Relaxed surfaces of Hg2CdSe2S (Cmc21)

Miller indices refer to the conventional cell with roughly a = 13.1 Å, b = 7.5 Å, c = 7.1 Å. A slab's termination, or an adsorbate's site, needn't be the most stable one. Unless it was free, the lattice is the bulk crystal's, which may come from another functional.

A (100) slab (4 Cd, 8 Hg, 4 S and 8 Se atoms), relaxed in RPBE with the first 16 atoms held:
24
Lattice="7.2123 0 0 0 7.6349 0 0 0 25.3263" pbc="T T F"
Se 6.345 1.402 5.787
Se 2.739 6.233 5.787
Hg 3.863 0.872 6.478
Hg 0.256 6.763 6.478
Cd 0.059 2.642 8.007
Cd 3.665 4.993 8.007
S 2.695 2.564 8.11
S 6.301 5.071 8.11
Se 6.303 1.288 10.216
Se 2.697 6.347 10.216
Hg 3.539 1.352 10.342
Hg 7.145 6.283 10.342
Hg 7.145 2.465 12.485
Hg 3.539 5.169 12.485
Se 2.697 2.53 12.61
Se 6.303 5.105 12.61
S 6.295 1.247 14.713
S 2.691 6.385 14.715
Cd 3.658 1.179 14.827
Cd 0.055 6.451 14.831
Hg 0.244 2.93 16.341
Hg 3.857 4.702 16.343
Se 2.733 2.427 17.043
Se 6.346 5.208 17.046

A (113) slab (10 Cd, 20 Hg, 10 S and 20 Se atoms), relaxed in r2SCAN+rVV10 with the first 24 atoms held:
60
Lattice="7.4019 0 0 3.6873 20.4542 0 0 0 25.0216" pbc="T T F"
Se 6.137 6.962 10.453
Cd 4.965 9.327 10.608
S 8.649 16.193 10.807
Cd 9.82 18.43 11.017
S 2.44 4.885 11.201
Hg 8.657 7.149 11.263
Se 4.952 14.121 11.569
Hg 6.232 16.451 11.599
Se 6.206 2.912 11.926
Hg 4.858 5.196 11.973
Se 8.588 12.15 12.286
Hg 9.834 14.498 12.31
Se 2.441 0.941 12.643
Cd 1.269 3.305 12.798
S 4.952 10.171 12.997
Cd 6.124 12.408 13.206
S 9.833 19.317 13.39
Hg 4.96 1.127 13.452
Se 8.657 8.099 13.759
Hg 2.535 10.429 13.789
Se 6.197 17.344 14.116
Hg 4.849 19.628 14.163
Se 4.892 6.128 14.476
Hg 6.138 8.476 14.499
Se 1.284 5.586 6.95
Se 6.115 14.758 7.294
Se 4.862 3.475 7.755
Se 2.422 12.95 7.978
Hg 2.02 7.533 8.2
Hg 6.437 5.353 8.296
S 1.229 1.799 8.538
Hg 5.301 16.684 8.545
Cd 8.292 14.858 8.727
Cd 2.503 3.937 8.796
S 6.047 10.812 8.91
Hg 4.791 12.964 9.063
Se 8.728 19.939 9.196
Hg 6.258 1.816 9.362
Hg 8.28 11.594 9.559
Hg 2.806 0.498 9.835
Se 2.406 9.225 9.937
Se 4.962 18.41 10.252
Se 9.782 15.631 14.782
Hg 4.952 15.276 15.078
S 1.302 4.341 15.16
Cd 8.481 18.122 15.253
Hg 6.182 4.056 15.422
Cd 2.572 6.643 15.635
S 6.255 13.261 15.637
Hg 9.223 13.401 15.725
Se 4.905 1.981 16.076
Hg 1.934 2.201 16.06
Se 2.295 11.093 16.451
Cd 4.915 11.37 16.471
Se 5.239 20.324 16.776
Cd 10.057 20.39 17.024
Se 5.523 8.967 17.105
Hg 7.862 8.382 17.576
S 8.668 18.53 17.592
S 2.491 7.368 17.958

A (023) slab (12 Cd, 24 Hg, 12 S and 24 Se atoms), relaxed in r2SCAN+rVV10 with the first 27 atoms held:
72
Lattice="12.8232 0 0 -6.4116 13.114 0 0 0 26.208" pbc="T T F"
Hg -2.08 5.176 11.133
Hg 2.08 5.176 11.133
Cd 6.412 5.211 11.307
Se 4.312 0.653 11.439
Se 8.511 0.653 11.439
S 0 0.709 11.465
Hg -4.332 12.336 11.513
Hg 4.332 12.336 11.513
Cd 0 12.165 11.557
S 6.412 7.707 11.743
Se -2.099 7.754 11.782
Se 2.099 7.754 11.782
Hg 4.332 8.306 13.104
Hg 8.491 8.306 13.104
Cd 0 8.34 13.278
Se 2.099 3.783 13.411
S 6.412 3.838 13.436
Se 10.724 3.783 13.411
Cd 0 2.18 13.528
Hg 4.332 2.352 13.484
Hg 8.491 2.352 13.484
S 0 10.836 13.714
Se -4.312 10.884 13.753
Se 4.312 10.884 13.753
Hg -2.08 11.435 15.075
Hg 2.08 11.435 15.075
Cd 6.412 11.47 15.249
Se 2.145 7.471 7.245
Se -2.093 7.572 7.329
Se 1.958 1.308 7.544
S 6.39 7.646 7.493
Se 10.721 1.738 7.604
S 6.351 1.628 7.659
Cd -0.002 6.301 8.136
Hg 8.496 6.513 8.085
Hg 4.365 6.434 8.214
Cd -0.178 12.517 8.349
Hg 4.381 12.514 8.282
Hg 3.987 1.892 8.854
Hg 8.475 1.99 9.015
Cd 0.158 1.992 9.19
Se -4.344 10.919 9.278
Hg 1.919 8.92 9.365
Hg -2.519 9.121 9.441
Cd 6.637 9.11 9.559
Se 4.247 10.424 9.584
S -0.115 10.511 9.598
S -0.002 4.504 9.841
Se 4.305 4.47 9.899
Se 8.516 4.567 9.859
Hg -2.105 5.599 15.328
Se 4.094 6.864 15.348
S 0.008 6.985 15.395
Cd 6.247 5.4 15.452
Se 8.435 6.926 15.452
S 0.41 0.862 15.675
Se 4.482 0.892 15.75
Se 9.012 0.93 15.721
Hg 1.927 5.187 15.666
Cd 6.779 1.837 16.454
Hg -1.067 2.325 16.807
Hg 4.253 8.994 16.842
Cd -0.007 8.974 16.875
Hg -4.34 9.145 16.934
Hg 2.86 2.308 16.995
S 6.324 10.213 17.453
Se -2.126 10.3 17.514
Se 2.103 10.292 17.506
S 6.208 3.981 17.625
Hg 8.537 4.199 17.826
Se -1.854 4.395 17.947
Se 1.677 4.168 18.02

A (113) slab (10 Cd, 20 Hg, 10 S and 20 Se atoms), relaxed in r2SCAN+rVV10 with the first 22 atoms held:
60
Lattice="7.4019 0 0 3.6873 20.4542 0 0 0 25.001" pbc="T T F"
Cd 2.427 3.998 10.66
S 6.137 10.907 10.843
Hg 4.951 13.171 10.906
Hg 6.241 2.019 11.242
Se 8.648 20.143 11.212
Se 2.501 8.934 11.569
Hg 8.554 11.218 11.616
Se 4.883 18.171 11.929
Hg 2.442 0.065 11.952
Se 6.137 6.962 12.286
Cd 4.965 9.327 12.441
S 8.649 16.193 12.64
Cd 9.82 18.43 12.849
S 2.44 4.885 13.033
Hg 8.657 7.149 13.095
Se 4.952 14.121 13.402
Hg 6.232 16.451 13.432
Se 6.206 2.912 13.759
Hg 4.858 5.196 13.806
Se 8.588 12.15 14.119
Hg 9.834 14.498 14.142
Se 2.441 0.941 14.476
Se 6.143 0.31 6.934
Se 8.615 9.531 7.299
Se 6.106 18.756 7.704
S 4.928 7.778 8.107
Hg 5.354 2.231 8.181
Cd 0.894 0.183 8.415
Hg 9.341 11.511 8.513
S 9.806 16.87 8.59
Hg 8.49 18.979 8.708
Se 1.313 5.532 8.84
Cd 6.454 9.579 8.754
Hg 2.611 7.769 9.057
Se 6.107 14.748 9.181
Hg 4.803 17.042 9.306
Hg 6.404 6.374 9.531
Se 4.952 3.972 9.882
Cd 8.339 15.63 10.135
Se 9.762 13.186 10.257
S 1.248 1.732 10.391
Cd 1.245 3.279 14.631
S 5.001 10.36 14.8
Hg 2.503 10.141 15.067
S 9.808 19.504 15.179
Cd 6.278 12.761 15.289
Hg 4.918 19.25 15.412
Hg 4.795 1.454 15.614
Se 8.486 8.101 15.695
Hg 5.453 8.21 15.731
Se 6.071 17.107 16.094
Cd 8.644 17.546 16.072
Se 5.088 5.897 16.481
Cd 2.48 6.117 16.507
Se 9.288 15.123 16.713
S 1.779 3.833 17.064
Hg 4.204 14.454 17.219
Hg 6.978 3.214 17.612
S 6.14 13.262 17.652
Se 4.881 2.115 18.072

A (313) slab (12 Cd, 24 Hg, 12 S and 24 Se atoms), relaxed in r2SCAN+rVV10 with the first 24 atoms held:
72
Lattice="12.8153 0 0 6.3997 13.1198 0 0 0 24.8828" pbc="T T F"
Hg 12.741 2.335 11.133
Hg 4.255 2.251 11.186
Cd 8.604 2.413 11.237
Se 6.371 6.89 11.421
S 14.986 6.884 11.416
Hg 8.549 8.414 11.436
Se 10.681 6.834 11.456
Hg 12.879 8.329 11.489
Cd 4.201 8.389 11.604
Se 14.934 12.939 11.743
Se 6.429 12.883 11.778
S 10.628 12.881 11.77
Hg 12.736 12.323 13.105
Hg 17.065 12.238 13.158
Cd 8.598 12.401 13.208
Se 4.276 3.702 13.428
S 8.581 3.752 13.387
Se 12.781 3.758 13.393
Hg 14.96 5.282 13.408
Hg 6.474 5.197 13.461
Cd 10.611 5.257 13.576
S 17.039 9.749 13.742
Se 8.529 9.807 13.714
Se 12.839 9.751 13.749
S 8.566 0.043 7.136
Se 19.158 13.075 7.064
Se 10.684 12.907 7.199
Se 8.54 5.798 7.514
Se 12.844 5.768 7.582
S 4.206 5.872 7.651
Hg 2.165 1.091 7.889
Cd 10.635 1.186 7.941
Hg 6.393 1.072 7.951
Hg 12.785 8.115 8.232
Hg 4.223 8.107 8.301
Cd 8.584 8.12 8.269
Hg 6.365 5.519 9.123
Hg 10.657 5.417 9.201
Cd 14.988 5.518 9.234
Hg 14.99 12.015 9.327
S 8.499 10.167 9.437
Hg 6.435 11.906 9.375
Se 12.838 10.222 9.489
Cd 10.575 11.673 9.55
Se 17.068 10.194 9.57
Se 2.123 2.913 9.726
S 10.637 2.875 9.745
Se 6.436 2.91 9.77
Se 10.563 0.766 15.222
Cd 14.914 9.124 15.229
S 2.088 0.706 15.288
Se 6.329 0.684 15.298
Hg 10.444 8.88 15.335
Hg 6.168 8.999 15.277
S 11.438 6.623 15.501
Se 7.269 6.665 15.548
Se 15.85 6.702 15.477
Cd 4.155 2.169 15.691
Hg 12.796 2.163 15.67
Hg 8.367 2.376 15.717
Hg 8.355 11.745 16.722
Cd 16.894 11.782 16.731
Hg 5.83 5.051 16.844
Hg 12.707 11.585 16.778
Hg 14.576 5.053 16.879
Cd 10.52 4.918 17.047
S 14.864 10.522 17.326
Se 6.211 10.523 17.454
Se 10.494 10.475 17.461
S 4.105 3.648 17.667
Se 12.759 3.61 17.827
Se 8.413 3.749 17.835

A (311) slab (8 Cd, 16 Hg, 8 S and 16 Se atoms), relaxed in r2SCAN+rVV10 with the first 24 atoms held:
48
Lattice="10.1772 0 0 2.1118 9.959 0 0 0 28.8931" pbc="T T F"
Hg 3.333 2.611 11.891
Cd 7.956 9.279 11.941
Hg 10.821 6.004 11.979
Hg 9.247 2.013 12.393
Hg 6.559 5.407 12.481
Cd 3.87 8.554 12.552
Se 1.473 1.156 13.14
S 6.235 7.856 13.138
Se 8.962 4.525 13.198
Se 7.439 0.522 13.673
Se 4.75 3.891 13.731
S 2.112 7.158 13.726
Hg 6.021 2.117 15.25
Cd 3.156 5.392 15.212
Hg 10.821 8.682 15.162
Hg 6.559 8.085 15.664
Hg 1.759 1.519 15.752
Cd 9.247 4.666 15.822
S 1.435 3.969 16.409
Se 8.962 7.228 16.411
Se 4.162 0.637 16.469
Se 4.75 6.594 16.944
Se 10.127 0.003 17.002
S 7.489 3.271 16.996
Se 2.028 1.751 6.773
Hg 3.593 1.269 8.548
Cd 0.716 2.651 8.757
Se 6.581 5.431 9.749
S 8.948 1.613 9.838
Hg 4.069 5.945 9.836
Se 3.841 8.591 9.853
Cd 6.866 2.934 9.969
Hg 11.525 8.72 10.027
Se 2.036 4.404 10.322
S 5.032 1.257 10.442
Se 9.336 7.621 10.355
Hg 5.458 4.326 18.101
Cd 8.484 1.507 18.555
Hg 3.246 8.018 18.667
Hg 9.749 7.991 18.905
Hg 1.692 4.191 19.007
Cd 4.479 0.754 19.13
S 6.805 0.13 19.791
Se 4.054 3.281 19.893
Se 1.458 6.645 19.953
Se 9.887 2.903 20.329
S 4.88 9.194 20.269
Hg 1.246 1.008 20.407

A (112) slab (8 Cd, 16 Hg, 8 S and 16 Se atoms), relaxed in r2SCAN+rVV10 with the first 16 atoms held:
48
Lattice="7.4019 0 0 -0.0091 14.5974 0 0 0 25.9769" pbc="T T F"
Hg 4.858 5.411 11.321
Cd 6.124 12.727 11.458
Se 6.206 3.146 11.617
S 4.952 10.484 11.587
Hg 2.535 10.858 12.331
Cd 1.269 3.665 12.42
Se 2.441 1.304 12.621
Se 1.255 8.549 12.651
Hg 6.138 9.033 13.326
Hg 4.96 1.611 13.394
Se 4.892 6.708 13.655
S 6.137 13.96 13.672
Hg 1.152 14.383 14.389
Cd 2.427 7.102 14.526
S 1.256 4.859 14.655
Se 2.501 12.118 14.685
Se 4.955 3.189 7.188
S 6.128 10.503 7.376
S 1.243 1.317 8.191
Hg 5.65 5.315 8.178
Se 2.587 8.501 8.199
Hg 5.459 12.551 8.288
Hg 0.942 10.411 8.618
Cd 2.797 3.178 8.663
Hg 6.512 2.074 9.241
Cd 4.818 9.325 9.318
Se 6.309 7.11 9.704
Se 4.875 14.428 9.729
Hg 2.069 0.228 10.297
Hg 1.729 7.386 10.398
S 2.476 4.874 10.47
Se 1.171 12.267 10.478
Hg 6.302 5.066 15.493
Cd 5.001 12.49 15.471
Se 4.613 3.035 15.566
Se 6.12 10.111 15.707
S 2.469 8.671 16.518
Hg 0.882 11.108 16.749
Se 1.171 0.884 16.82
Cd 5.995 1.257 16.763
Hg 4.683 7.905 17.093
Hg 1.998 3.224 17.217
Cd 1.362 6.78 17.748
S 5.373 13.637 17.702
Se 6.278 6.214 17.931
Hg 3.201 13.044 18.377
Se 2.924 4.997 18.641
Se 1.189 11.916 19.107

A (203) slab (10 Cd, 20 Hg, 10 S and 20 Se atoms), relaxed in r2SCAN+rVV10 with the first 24 atoms held:
60
Lattice="7.3974 0 0 3.6987 20.4653 0 0 0 25.0021" pbc="T T F"
Se 4.945 10.668 10.475
Cd 6.238 8.37 10.654
S 2.513 1.479 10.845
Hg 4.98 19.705 10.917
Hg 2.418 10.368 11.243
Se 8.644 12.749 11.231
Se 6.151 3.449 11.569
Cd 4.858 1.15 11.749
S 4.884 14.724 11.94
Hg 6.116 12.485 12.012
Hg 1.281 3.149 12.338
Se 2.452 5.529 12.325
Se 8.644 16.694 12.664
Cd 9.937 14.396 12.844
S 6.212 7.505 13.035
Hg 4.98 5.266 13.107
Hg 6.116 16.395 13.433
Se 4.945 18.775 13.42
Se 2.452 9.475 13.759
Cd 8.557 7.176 13.938
S 4.884 0.285 14.13
Hg 9.815 18.511 14.202
Hg 4.98 9.175 14.528
Se 6.151 11.555 14.515
Se 2.383 12.006 6.916
S 4.946 2.866 7.456
Se 6.128 14.18 7.783
Se 1.253 4.721 8.006
Cd 9.031 10.108 8.234
Hg 4.583 12.26 8.304
Hg 5.689 1.004 8.636
S 9.917 15.895 8.588
Hg 8.543 13.8 8.697
Cd 2.824 2.872 8.782
Se 5.015 6.915 8.845
Hg 6.258 4.642 9.047
Se 6.022 18.075 9.173
Cd 4.836 15.736 9.549
Hg 2.693 6.149 9.65
S 8.655 8.473 9.899
Hg 8.28 17.149 9.881
Se 9.768 19.726 10.303
Se 1.295 1.957 14.809
Hg 6.112 2.25 15.072
S 2.457 13.384 15.195
Cd 6.456 19.959 15.289
Cd 4.923 13.622 15.491
Hg 8.532 10.961 15.612
Hg 1.682 4.216 15.738
Se 4.722 4.305 15.695
Hg 8.697 15.375 16.033
Se 6.076 15.787 16.096
S 1.282 6.441 16.403
Cd 6.158 6.261 16.495
Se 9.304 17.798 16.773
Se 5.569 8.658 17.138
Hg 4.254 18.414 17.232
Hg 3.231 9.235 17.645
S 6.213 19.579 17.66
Se 8.572 10.427 18.099

A (312) slab (10 Cd, 20 Hg, 10 S and 20 Se atoms), relaxed in r2SCAN+rVV10 with the first 24 atoms held:
60
Lattice="10.1805 0 0 0.0066 12.8153 0 0 0 28.4954" pbc="T T F"
Se 3.657 4.279 12.227
S 3.608 8.585 12.265
Se 3.613 12.785 12.272
Hg 9.341 10.666 12.803
Hg 9.267 6.337 12.871
Cd 9.345 2.199 12.972
Se 7.838 0.03 13.083
S 7.833 4.23 13.079
Se 7.795 8.535 13.128
Hg 3.317 6.477 13.683
Hg 3.242 2.148 13.751
Cd 3.416 10.615 13.769
S 0.913 2.176 14.805
Se 0.919 6.376 14.813
Se 0.969 10.686 14.768
Hg 6.647 4.257 15.344
Hg 6.579 12.743 15.412
Cd 6.657 8.606 15.513
Se 5.151 6.436 15.624
S 5.146 10.636 15.62
Se 5.101 2.127 15.669
Hg 0.623 0.068 16.224
Cd 0.722 4.206 16.31
Hg 0.555 8.554 16.292
Se 8.525 12.779 6.978
Se 2.931 0.106 7.864
S 3.116 4.273 7.969
Se 2.851 8.475 7.962
Hg 4.101 10.685 8.423
Hg 4.344 6.445 8.544
Cd 4.307 2.191 8.597
Hg 9.25 1.423 8.799
Cd 8.688 11.115 8.878
Se 6.66 6.313 9.639
S 6.47 2.186 9.786
Se 6.308 10.545 9.884
Hg 1.784 4.747 9.97
Hg 1.844 0.001 10.242
Cd 1.784 8.527 10.384
Se 0.066 6.549 10.463
S 0.351 10.699 10.55
Se 0.471 2.316 10.679
Hg 5.997 0.092 11.037
Cd 6.093 4.254 11.182
Hg 5.899 8.2 11.202
Se 8.418 3.978 17.442
Hg 3.312 6.377 17.508
S 8.318 8.731 17.484
Se 8.333 12.695 17.53
Hg 3.485 10.647 17.607
Cd 3.552 2.259 17.832
Hg 8.206 6.391 17.759
Se 2.225 0.029 18.333
S 2.22 4.306 18.303
Se 2.175 8.531 18.389
Hg 7.063 1.808 18.585
Cd 7.085 10.662 18.59
S 5.197 2.37 20.004
Hg 4.97 0.016 20.223
Se 5.171 10.393 20.204

A (023) slab (12 Cd, 24 Hg, 12 S and 24 Se atoms), relaxed in r2SCAN+rVV10 with the first 24 atoms held:
72
Lattice="12.8232 0 0 -6.4116 13.114 0 0 0 24.886" pbc="T T F"
Hg -2.08 5.176 11.133
Hg 2.08 5.176 11.133
Cd 6.412 5.211 11.307
Se 4.312 0.653 11.439
Se 8.511 0.653 11.439
S 0 0.709 11.465
Hg -4.332 12.336 11.513
Hg 4.332 12.336 11.513
Cd 0 12.165 11.557
S 6.412 7.707 11.743
Se -2.099 7.754 11.782
Se 2.099 7.754 11.782
Hg 4.332 8.306 13.104
Hg 8.491 8.306 13.104
Cd 0 8.34 13.278
Se 2.099 3.783 13.411
S 6.412 3.838 13.436
Se 10.724 3.783 13.411
Cd 0 2.18 13.528
Hg 4.332 2.352 13.484
Hg 8.491 2.352 13.484
S 0 10.836 13.714
Se -4.312 10.884 13.753
Se 4.312 10.884 13.753
Se -2.117 7.568 7.071
Se 2.117 7.568 7.071
S 6.412 7.679 7.299
S 6.412 1.641 7.579
Se 2.079 1.758 7.588
Se 10.744 1.758 7.588
Cd 0 6.293 7.895
Hg 4.34 6.48 7.965
Hg 8.483 6.48 7.965
Hg -4.356 12.522 8.242
Hg 4.356 12.522 8.242
Cd 0 12.527 8.285
Hg 4.327 2.012 9.119
Hg 8.496 2.012 9.119
Cd 0 2.114 9.304
Hg -1.974 8.731 9.381
Hg 1.974 8.731 9.381
Cd 6.412 8.901 9.508
Se -4.217 10.435 9.532
Se 4.217 10.435 9.532
S 0 10.534 9.533
S 0 4.626 9.714
Se 4.309 4.623 9.778
Se 8.514 4.623 9.778
Se 4.256 6.76 15.235
Se 8.567 6.76 15.235
S 0 6.833 15.256
Hg -2.08 11.196 15.251
Hg 2.08 11.196 15.251
Cd 6.412 11.467 15.333
S 0 0.846 15.674
Se 4.296 0.777 15.654
Se 8.527 0.777 15.654
Cd 6.412 5.225 15.701
Hg -2.067 5.305 15.835
Hg 2.067 5.305 15.835
Hg 2.179 1.954 16.666
Cd 6.412 1.992 16.701
Hg 10.644 1.954 16.666
Hg 4.362 8.823 16.819
Hg 8.461 8.823 16.819
Cd 0 8.709 16.871
S 6.412 10.071 17.431
Se -2.138 10.002 17.561
Se 2.138 10.002 17.561
S 6.412 4.075 17.815
Se -1.884 4.033 17.995
Se 1.884 4.033 17.995
